Relaxed crystal structures

Zn3As2O6 (P21/c), relaxed in r2SCAN:
{"group": "P2_1/c", "cell": {"a": 8.292, "b": 5.185, "c": 15.912, "beta": 97.62}, "sites": [["Zn", "4e", 0.0116, 0.0388, 0.3107], ["Zn", "4e", 0.1098, 0.1182, 0.0683], ["Zn", "4e", 0.3694, 0.1368, 0.241], ["As", "4e", 0.2407, 0.5301, 0.37], ["As", "4e", 0.3314, 0.6236, 0.1077], ["O", "4e", 0.0852, 0.6797, 0.2983], ["O", "4e", 0.1136, 0.0179, 0.9494], ["O", "4e", 0.1377, 0.0263, 0.6064], ["O", "4e", 0.2213, 0.2163, 0.3241], ["O", "4e", 0.2751, 0.5687, 0.6449], ["O", "4e", 0.4254, 0.4921, 0.2054]]}

Ca3In2O6 (Pbam), relaxed in r2SCAN:
{"group": "Pbam", "cell": {"a": 10.965, "b": 16.607, "c": 3.214}, "sites": [["Ca", "4g", 0.8821, 0.3545, 0], ["Ca", "4h", 0.9069, 0.1413, 0.5], ["Ca", "4h", 0.1309, 0.4519, 0.5], ["In", "4g", 0.1391, 0.0406, 0], ["In", "4g", 0.1498, 0.2636, 0], ["O", "4g", 0.783, 0.0803, 0], ["O", "4g", 0.0528, 0.1555, 0], ["O", "2c", 0, 0.5, 0], ["O", "4h", 0.7657, 0.4273, 0.5], ["O", "4h", 0.7811, 0.2538, 0.5], ["O", "4h", 0.0424, 0.3225, 0.5], ["O", "2b", 0, 0, 0.5]]}

Ca3In2O6 (Pbam), relaxed in r2SCAN:
{"group": "Pbam", "cell": {"a": 11.007, "b": 16.314, "c": 3.247}, "sites": [["Ca", "4g", 0.8839, 0.3506, 0], ["Ca", "4h", 0.9073, 0.1427, 0.5], ["Ca", "4g", 0.1345, 0.0477, 0], ["In", "4h", 0.1315, 0.4548, 0.5], ["In", "4g", 0.1559, 0.2745, 0], ["O", "4g", 0.7524, 0.0938, 0], ["O", "4g", 0.0398, 0.1732, 0], ["O", "2c", 0, 0.5, 0], ["O", "4h", 0.7845, 0.4316, 0.5], ["O", "4h", 0.7816, 0.2561, 0.5], ["O", "4h", 0.0466, 0.3374, 0.5], ["O", "2b", 0, 0, 0.5]]}
